Relaxed structures: Fm-3m BaS(100) on R-3m BaNiF6(10-10)

5 cells of BaS(100) on 2 of BaNiF6(10-10), with [031] along [1-213]; the film is strained by +1.5% and −3.2% in the plane and +0.6% along its normal. The learned potential PET-MAD placed the film on the substrate, for up to three pairs of terminations. DFT then relaxed up to 6 Å on each side of the interface, with the rest of the substrate held and the rest of the film rigid, and the same atoms of each slab alone.

The interface (48 Ba, 108 F, 18 Ni and 30 S atoms), relaxed in r2SCAN+rVV10:
204
Lattice="6.913 7.2476 0 -6.913 7.2476 0 0 0 51.2" pbc="T T F"
F -2.362 7.249 6.724
F 4.551 7.249 6.724
F -0.209 1.224 7.414
F -0.195 6.045 7.409
F -0.209 8.472 7.414
F -0.194 13.292 7.409
Ni -1.267 7.25 8.11
Ni 5.646 7.25 8.11
Ba -4.75 7.251 8.296
Ba 2.163 7.251 8.296
F -2.317 5.967 8.819
F 4.596 5.967 8.819
F -2.326 8.519 8.83
F 4.587 8.519 8.83
F 0.101 3.626 8.863
F 0.101 10.873 8.863
F 2.233 2.408 9.475
F 2.23 4.847 9.477
F 2.233 9.655 9.475
F 2.23 12.095 9.477
F -0.222 7.248 9.582
F 6.691 7.248 9.582
Ni 1.189 3.625 10.246
Ni 1.189 10.873 10.246
Ba -2.233 3.625 10.293
Ba -2.233 10.873 10.293
F 0.163 2.381 10.993
F 0.164 4.865 10.999
F -4.532 7.245 10.992
F 2.381 7.245 10.992
F 0.163 9.629 10.993
F 0.164 12.113 10.999
F 2.292 3.623 11.659
F -2.406 6.014 11.684
F 4.507 6.014 11.684
F -2.409 8.485 11.686
F 4.504 8.485 11.686
F 2.292 10.871 11.659
Ni -3.46 7.248 12.414
Ba -0.012 7.248 12.398
Ni 3.453 7.248 12.414
Ba 6.901 7.248 12.398
F -2.212 3.624 13.076
F -4.516 6.009 13.128
F 2.397 6.009 13.128
F -4.516 8.486 13.128
F 2.397 8.486 13.128
F -2.211 10.871 13.076
F -0.093 2.386 13.791
F -0.093 4.862 13.791
F -2.397 7.248 13.843
F 4.516 7.248 13.843
F -0.093 9.633 13.791
F -0.093 12.11 13.791
Ni -1.152 3.624 14.506
Ba 2.304 3.624 14.506
Ni -1.152 10.871 14.506
Ba 2.304 10.871 14.506
F -2.212 2.386 15.22
F -2.212 4.862 15.22
F -6.82 7.248 15.168
F 0.093 7.248 15.168
F -2.211 9.633 15.22
F -2.211 12.11 15.22
F -0.093 3.624 15.935
F -4.701 6.009 15.883
F 2.211 6.009 15.883
F -4.701 8.486 15.883
F 2.211 8.486 15.883
F -0.093 10.871 15.935
Ni -5.761 7.248 16.598
Ba -2.304 7.248 16.598
Ni 1.152 7.248 16.598
Ba 4.609 7.248 16.598
F 0.093 1.238 17.313
F 2.397 3.624 17.26
F 0.093 6.009 17.313
F 0.093 8.486 17.313
F 2.397 10.871 17.26
F 0.093 13.257 17.313
F -2.397 4.862 17.975
F 4.516 4.862 17.975
F -4.701 7.248 18.027
F 2.212 7.248 18.027
F -2.397 9.633 17.975
F 4.516 9.633 17.975
Ni -3.456 3.624 18.69
Ba 0 3.624 18.69
Ni 3.456 3.624 18.69
Ba 0 10.871 18.69
F -4.516 4.862 19.405
F 2.397 4.862 19.405
F -2.212 7.248 19.352
F 4.701 7.248 19.352
F -4.516 9.633 19.405
F 2.397 9.633 19.405
F -0.093 1.238 20.067
F -2.397 3.624 20.12
F -0.093 6.009 20.067
F -0.093 8.486 20.067
F -2.397 10.871 20.12
F -0.093 13.257 20.067
Ni -1.14 7.242 20.791
Ba -4.572 7.268 20.775
Ba 2.319 7.261 20.768
Ni 5.774 7.251 20.775
F 4.721 6.023 21.529
F 0.061 10.921 21.464
F -2.192 6.011 21.575
F -2.18 8.47 21.586
F 4.726 8.482 21.567
F 0.055 3.678 21.672
F 2.283 2.408 22.147
F 2.19 9.681 22.137
F -0.013 0.014 22.179
F -0.03 7.205 22.21
F 2.206 12.178 22.249
F 2.171 4.971 22.291
Ba -2.306 10.921 22.747
Ba -2.331 3.601 22.786
Ni 1.138 10.886 22.908
Ni 1.225 3.646 23.018
F 0.044 9.635 23.643
F 0.054 12.078 23.692
F 2.482 7.538 23.76
F 0.257 2.387 23.876
F -4.378 7.367 23.961
F 0.084 4.787 24.082
F 2.455 3.597 24.357
F 4.492 6.057 24.391
F 2.27 10.83 24.357
Ba 6.847 7.223 24.682
Ba -0.013 7.283 24.757
F 4.711 8.93 24.844
F -2.701 5.706 25.04
Ni 3.494 7.321 25.212
Ni -3.83 7.025 25.621
F -2.052 8.513 25.673
F 2.052 6.002 25.959
F 2.452 8.525 26.14
F -4.96 8.313 26.271
F 1.052 12.749 26.391
Ba 1.149 3.591 26.531
F 4.531 7.036 26.725
Ba 3.091 11.127 26.7
F -3.52 6.51 27.356
S -0.477 5.761 28.128
Ba -2.075 8.531 28.156
Ba -0.649 12.648 28.188
Ba 2.272 7.045 28.319
S -0.862 1.424 28.548
S 3.547 4.119 28.504
S 0.777 9.881 28.467
S 0.956 1.691 29.477
Ba -0.62 5.51 31.173
S 0.81 2.499 31.432
Ba 3.642 4.051 31.488
S -2.028 8.351 31.505
Ba 4.884 8.363 31.546
Ba 0.811 9.818 31.477
S -0.554 12.782 31.494
S -3.293 3.975 31.611
Ba -4.649 6.742 31.565
S 2.196 6.908 31.558
Ba 0.814 2.526 34.709
Ba -3.333 3.975 34.709
S 3.579 3.975 34.709
S -0.568 5.425 34.709
S -4.716 6.874 34.709
Ba 2.197 6.874 34.709
Ba -1.951 8.324 34.709
S 4.962 8.324 34.709
S 0.814 9.773 34.709
Ba -0.568 12.672 34.709
S 0.814 2.526 37.921
S -3.333 3.975 37.921
Ba 3.579 3.975 37.921
Ba -0.568 5.425 37.921
Ba -4.716 6.874 37.921
S 2.197 6.874 37.921
S -1.951 8.324 37.921
Ba 4.962 8.324 37.921
Ba 0.814 9.773 37.921
S -0.568 12.672 37.921
Ba 0.818 2.529 41.137
Ba -3.33 3.978 41.137
S 3.584 3.981 41.146
S -0.564 5.43 41.146
S -4.712 6.88 41.146
Ba 2.201 6.877 41.137
Ba -1.947 8.327 41.137
S 4.967 8.329 41.146
S 0.819 9.779 41.146
Ba -0.565 12.675 41.137
S 0.822 2.526 44.279
S -3.326 3.975 44.279
Ba 3.586 3.974 44.289
Ba -0.561 5.423 44.289
Ba -4.709 6.873 44.289
S 2.205 6.875 44.279
S -1.943 8.324 44.279
Ba 4.969 8.322 44.289
Ba 0.821 9.772 44.289
S -0.56 12.673 44.279

The strained slab of Fm-3m BaS(100) alone (30 Ba and 30 S atoms), relaxed in r2SCAN+rVV10:
60
Lattice="6.913 7.2476 0 -6.913 7.2476 0 0 0 30.24" pbc="T T F"
Ba 1.611 3.562 7.145
Ba -2.537 5.013 7.146
Ba 2.993 7.911 7.146
Ba -1.154 9.362 7.143
Ba 0.227 13.71 7.148
S -1.154 2.117 7.156
S 4.375 5.015 7.156
S 0.228 6.465 7.156
S -3.92 7.914 7.155
S 1.611 10.814 7.156
Ba -1.162 2.119 10.297
S 1.604 3.571 10.29
S -2.545 5.019 10.29
Ba 4.369 5.018 10.297
Ba 0.22 6.466 10.296
Ba -3.928 7.917 10.296
S 2.985 7.92 10.29
S -1.163 9.369 10.29
Ba 1.602 10.812 10.296
S 0.221 13.718 10.291
S -1.163 2.117 13.517
Ba 1.603 3.567 13.517
Ba -2.545 5.016 13.517
S 4.368 5.016 13.517
S 0.22 6.466 13.517
S -3.928 7.915 13.517
Ba 2.985 7.915 13.517
Ba -1.163 9.365 13.517
S 1.603 10.814 13.517
Ba 0.22 13.713 13.517
Ba -1.163 2.117 16.729
S 1.603 3.567 16.729
S -2.545 5.016 16.729
Ba 4.368 5.016 16.729
Ba 0.22 6.466 16.729
Ba -3.928 7.915 16.729
S 2.985 7.915 16.729
S -1.163 9.365 16.729
Ba 1.603 10.814 16.729
S 0.22 13.713 16.729
Ba 1.606 3.57 19.945
Ba -2.542 5.019 19.945
Ba 2.989 7.918 19.945
Ba -1.159 9.368 19.945
Ba 0.224 13.716 19.945
S -1.158 2.123 19.954
S 4.372 5.022 19.954
S 0.225 6.471 19.954
S -3.923 7.921 19.954
S 1.607 10.82 19.954
Ba -1.156 2.116 23.097
S 1.61 3.567 23.086
S -2.537 5.016 23.086
Ba 4.375 5.015 23.097
Ba 0.227 6.464 23.097
Ba -3.921 7.914 23.097
S 2.993 7.915 23.086
S -1.155 9.365 23.086
Ba 1.609 10.813 23.097
S 0.228 13.714 23.086
